Relaxed structures from a DFT study of BI2 adsorbed on Cu(111)

They can include metastable forms and reference structures, such as a clean host or a free molecule. Learned potentials proposed many of the starting structures, and made any amorphous part.

A slab (BCu64I2), relaxed in rev-vdW-DF2 with the first 32 atoms held:
67
Lattice="10.2041 0 0 -5.102 8.837 0 0 0 22.5" pbc="T T F"
Cu 1.276 0.736 6
Cu 3.826 0.736 6
Cu 6.378 0.736 6
Cu 8.929 0.736 6
Cu 0 2.946 6
Cu 2.551 2.946 6
Cu 5.102 2.946 6
Cu 7.653 2.946 6
Cu -1.276 5.155 6
Cu 1.275 5.155 6
Cu 3.826 5.155 6
Cu 6.378 5.155 6
Cu -2.551 7.364 6
Cu 0 7.364 6
Cu 2.551 7.364 6
Cu 5.102 7.364 6
Cu 0 0 8.083
Cu 2.551 0 8.083
Cu 5.102 0 8.083
Cu 7.653 0 8.083
Cu -1.276 2.209 8.083
Cu 1.275 2.209 8.083
Cu 3.826 2.209 8.083
Cu 6.378 2.209 8.083
Cu -2.551 4.418 8.083
Cu 0 4.418 8.083
Cu 2.551 4.418 8.083
Cu 5.102 4.418 8.083
Cu -3.827 6.628 8.083
Cu -1.276 6.628 8.083
Cu 1.276 6.628 8.083
Cu 3.826 6.628 8.083
Cu 7.626 1.492 10.139
Cu 6.347 3.702 10.143
Cu -2.582 5.906 10.128
Cu -0.031 5.905 10.133
Cu 5.077 5.907 10.142
Cu -1.306 8.116 10.137
Cu 3.798 8.119 10.147
Cu -0.025 1.493 10.16
Cu 2.514 1.492 10.164
Cu 5.072 1.493 10.15
Cu -1.297 3.701 10.174
Cu 1.243 3.693 10.166
Cu 3.782 3.693 10.173
Cu 2.518 5.908 10.155
Cu -3.846 8.127 10.176
Cu 1.233 8.118 10.158
Cu 1.227 0.717 12.245
Cu 8.863 0.745 12.196
Cu 3.814 0.751 12.198
Cu 6.344 0.766 12.215
Cu -0.079 2.98 12.242
Cu 5.077 2.971 12.211
Cu 7.591 2.959 12.206
Cu -1.335 5.166 12.243
Cu 1.234 5.205 12.207
Cu 3.795 5.191 12.206
Cu 6.331 5.173 12.215
Cu 2.513 7.392 12.214
Cu 5.048 7.375 12.203
Cu 2.55 2.993 12.251
Cu -2.599 7.381 12.259
Cu -0.023 7.405 12.259
B -1.29 6.635 13.615
I 1.24 2.234 14.454
I -1.333 6.628 15.721

A slab (BCu64I2), relaxed in rev-vdW-DF2 with the first 32 atoms held:
67
Lattice="10.2041 0 0 -5.102 8.837 0 0 0 22.5" pbc="T T F"
Cu 1.276 0.736 6
Cu 3.826 0.736 6
Cu 6.378 0.736 6
Cu 8.929 0.736 6
Cu 0 2.946 6
Cu 2.551 2.946 6
Cu 5.102 2.946 6
Cu 7.653 2.946 6
Cu -1.276 5.155 6
Cu 1.275 5.155 6
Cu 3.826 5.155 6
Cu 6.378 5.155 6
Cu -2.551 7.364 6
Cu 0 7.364 6
Cu 2.551 7.364 6
Cu 5.102 7.364 6
Cu 0 0 8.083
Cu 2.551 0 8.083
Cu 5.102 0 8.083
Cu 7.653 0 8.083
Cu -1.276 2.209 8.083
Cu 1.275 2.209 8.083
Cu 3.826 2.209 8.083
Cu 6.378 2.209 8.083
Cu -2.551 4.418 8.083
Cu 0 4.418 8.083
Cu 2.551 4.418 8.083
Cu 5.102 4.418 8.083
Cu -3.827 6.628 8.083
Cu -1.276 6.628 8.083
Cu 1.276 6.628 8.083
Cu 3.826 6.628 8.083
Cu 2.524 1.494 10.133
Cu 5.069 1.495 10.148
Cu 1.248 3.702 10.145
Cu 6.343 3.706 10.138
Cu -2.586 5.911 10.141
Cu -0.032 5.913 10.146
Cu 5.071 5.909 10.134
Cu -1.311 8.116 10.145
Cu 1.245 8.121 10.149
Cu -0.036 1.488 10.165
Cu 7.633 1.49 10.161
Cu -1.292 3.691 10.159
Cu 3.778 3.696 10.167
Cu 2.52 5.909 10.151
Cu -3.865 8.133 10.16
Cu 3.796 8.129 10.165
Cu 1.287 0.745 12.242
Cu 3.803 0.744 12.203
Cu 6.322 0.758 12.206
Cu 5.069 2.973 12.198
Cu 7.601 2.987 12.189
Cu -1.326 5.194 12.207
Cu 1.226 5.207 12.207
Cu 3.792 5.19 12.198
Cu 6.335 5.182 12.209
Cu -2.587 7.379 12.208
Cu -0.043 7.389 12.213
Cu 2.499 7.381 12.208
Cu 5.063 7.372 12.193
Cu 8.859 0.743 12.253
Cu -0.025 3.019 12.263
Cu 2.504 2.981 12.257
B 1.246 2.189 13.736
I -0.567 1.319 14.829
I 2.745 2.992 15.178

A slab (BCu64I2), relaxed in rev-vdW-DF2 with the first 32 atoms held:
67
Lattice="10.2041 0 0 -5.102 8.837 0 0 0 22.5" pbc="T T F"
Cu 1.276 0.736 6
Cu 3.826 0.736 6
Cu 6.378 0.736 6
Cu 8.929 0.736 6
Cu 0 2.946 6
Cu 2.551 2.946 6
Cu 5.102 2.946 6
Cu 7.653 2.946 6
Cu -1.276 5.155 6
Cu 1.275 5.155 6
Cu 3.826 5.155 6
Cu 6.378 5.155 6
Cu -2.551 7.364 6
Cu 0 7.364 6
Cu 2.551 7.364 6
Cu 5.102 7.364 6
Cu 0 0 8.083
Cu 2.551 0 8.083
Cu 5.102 0 8.083
Cu 7.653 0 8.083
Cu -1.276 2.209 8.083
Cu 1.275 2.209 8.083
Cu 3.826 2.209 8.083
Cu 6.378 2.209 8.083
Cu -2.551 4.418 8.083
Cu 0 4.418 8.083
Cu 2.551 4.418 8.083
Cu 5.102 4.418 8.083
Cu -3.827 6.628 8.083
Cu -1.276 6.628 8.083
Cu 1.276 6.628 8.083
Cu 3.826 6.628 8.083
Cu 2.526 1.489 10.142
Cu 5.07 1.488 10.127
Cu 7.622 1.487 10.132
Cu 1.247 3.701 10.147
Cu 6.347 3.698 10.137
Cu -0.027 5.911 10.138
Cu -1.306 8.121 10.143
Cu -0.033 1.49 10.155
Cu -1.318 3.7 10.158
Cu 3.806 3.709 10.176
Cu -2.582 5.912 10.151
Cu 2.526 5.912 10.16
Cu 5.065 5.911 10.164
Cu -3.871 8.111 10.173
Cu 1.253 8.12 10.174
Cu 3.794 8.112 10.167
Cu 6.318 0.749 12.241
Cu 1.244 0.773 12.206
Cu 3.779 0.756 12.215
Cu 8.888 0.787 12.207
Cu -0.039 2.974 12.213
Cu 2.496 2.957 12.203
Cu 3.777 5.136 12.244
Cu -1.309 5.186 12.215
Cu 1.21 5.164 12.196
Cu 6.364 5.169 12.198
Cu -2.577 7.39 12.211
Cu -0.062 7.379 12.206
Cu 2.472 7.4 12.242
Cu 5.054 2.964 12.261
Cu 7.631 2.987 12.257
Cu 5.101 7.411 12.252
B 6.364 2.216 13.614
I 3.793 6.648 14.455
I 6.322 2.223 15.72

A slab (BCu64I2), relaxed in rev-vdW-DF2 with the first 32 atoms held:
67
Lattice="10.2041 0 0 -5.102 8.837 0 0 0 22.5" pbc="T T F"
Cu 1.276 0.736 6
Cu 3.826 0.736 6
Cu 6.378 0.736 6
Cu 8.929 0.736 6
Cu 0 2.946 6
Cu 2.551 2.946 6
Cu 5.102 2.946 6
Cu 7.653 2.946 6
Cu -1.276 5.155 6
Cu 1.275 5.155 6
Cu 3.826 5.155 6
Cu 6.378 5.155 6
Cu -2.551 7.364 6
Cu 0 7.364 6
Cu 2.551 7.364 6
Cu 5.102 7.364 6
Cu 0 0 8.083
Cu 2.551 0 8.083
Cu 5.102 0 8.083
Cu 7.653 0 8.083
Cu -1.276 2.209 8.083
Cu 1.275 2.209 8.083
Cu 3.826 2.209 8.083
Cu 6.378 2.209 8.083
Cu -2.551 4.418 8.083
Cu 0 4.418 8.083
Cu 2.551 4.418 8.083
Cu 5.102 4.418 8.083
Cu -3.827 6.628 8.083
Cu -1.276 6.628 8.083
Cu 1.276 6.628 8.083
Cu 3.826 6.628 8.083
Cu -0.028 1.493 10.147
Cu 2.516 1.495 10.139
Cu -1.308 3.704 10.139
Cu 3.79 3.701 10.138
Cu -2.582 5.91 10.136
Cu -0.035 5.909 10.139
Cu 2.519 5.905 10.147
Cu 5.073 5.911 10.143
Cu -3.858 8.116 10.143
Cu 5.076 1.488 10.158
Cu 7.61 1.488 10.163
Cu 1.26 3.691 10.167
Cu 6.332 3.696 10.157
Cu -1.311 8.134 10.159
Cu 1.24 8.13 10.163
Cu 3.796 8.118 10.15
Cu 1.213 0.742 12.2
Cu 3.732 0.754 12.243
Cu 8.9 0.758 12.203
Cu -0.055 2.971 12.198
Cu 5.043 3.02 12.238
Cu 7.616 2.986 12.191
Cu -1.322 5.182 12.209
Cu 1.226 5.188 12.199
Cu 3.791 5.205 12.2
Cu 6.34 5.194 12.207
Cu -2.603 7.378 12.207
Cu -0.054 7.376 12.191
Cu 2.519 7.377 12.203
Cu 5.062 7.387 12.218
Cu 6.364 0.744 12.258
Cu 2.507 2.969 12.271
B 3.832 2.219 13.737
I 5.547 1.182 14.848
I 2.382 3.091 15.191

A slab (BCu64I2), relaxed in rev-vdW-DF2 with the first 32 atoms held:
67
Lattice="10.2041 0 0 -5.102 8.837 0 0 0 22.5" pbc="T T F"
Cu 1.276 0.736 6
Cu 3.826 0.736 6
Cu 6.378 0.736 6
Cu 8.929 0.736 6
Cu 0 2.946 6
Cu 2.551 2.946 6
Cu 5.102 2.946 6
Cu 7.653 2.946 6
Cu -1.276 5.155 6
Cu 1.275 5.155 6
Cu 3.826 5.155 6
Cu 6.378 5.155 6
Cu -2.551 7.364 6
Cu 0 7.364 6
Cu 2.551 7.364 6
Cu 5.102 7.364 6
Cu 0 0 8.083
Cu 2.551 0 8.083
Cu 5.102 0 8.083
Cu 7.653 0 8.083
Cu -1.276 2.209 8.083
Cu 1.275 2.209 8.083
Cu 3.826 2.209 8.083
Cu 6.378 2.209 8.083
Cu -2.551 4.418 8.083
Cu 0 4.418 8.083
Cu 2.551 4.418 8.083
Cu 5.102 4.418 8.083
Cu -3.827 6.628 8.083
Cu -1.276 6.628 8.083
Cu 1.276 6.628 8.083
Cu 3.826 6.628 8.083
Cu 5.068 1.488 10.146
Cu 7.622 1.489 10.15
Cu 1.243 3.697 10.131
Cu 3.794 3.698 10.144
Cu 6.343 3.701 10.145
Cu -2.582 5.906 10.141
Cu 5.066 5.906 10.142
Cu -1.315 8.116 10.14
Cu 1.244 8.117 10.149
Cu 3.797 8.118 10.142
Cu -0.026 1.498 10.177
Cu 2.504 1.496 10.171
Cu -1.305 3.693 10.15
Cu -0.023 5.899 10.162
Cu 2.51 5.902 10.165
Cu -3.863 8.132 10.157
Cu 3.802 0.749 12.194
Cu 8.865 0.743 12.195
Cu 6.334 0.758 12.218
Cu 2.536 3.001 12.234
Cu 5.069 2.962 12.206
Cu 7.602 2.965 12.204
Cu -1.351 5.18 12.214
Cu 3.814 5.178 12.211
Cu 6.332 5.174 12.211
Cu -2.589 7.371 12.2
Cu -0.046 7.39 12.195
Cu 2.505 7.39 12.2
Cu 5.048 7.369 12.197
Cu 1.229 0.713 12.258
Cu -0.07 3.003 12.252
Cu 1.231 5.175 12.271
B 1.249 3.662 13.74
I 1.133 1.655 14.836
I 1.353 5.361 15.178
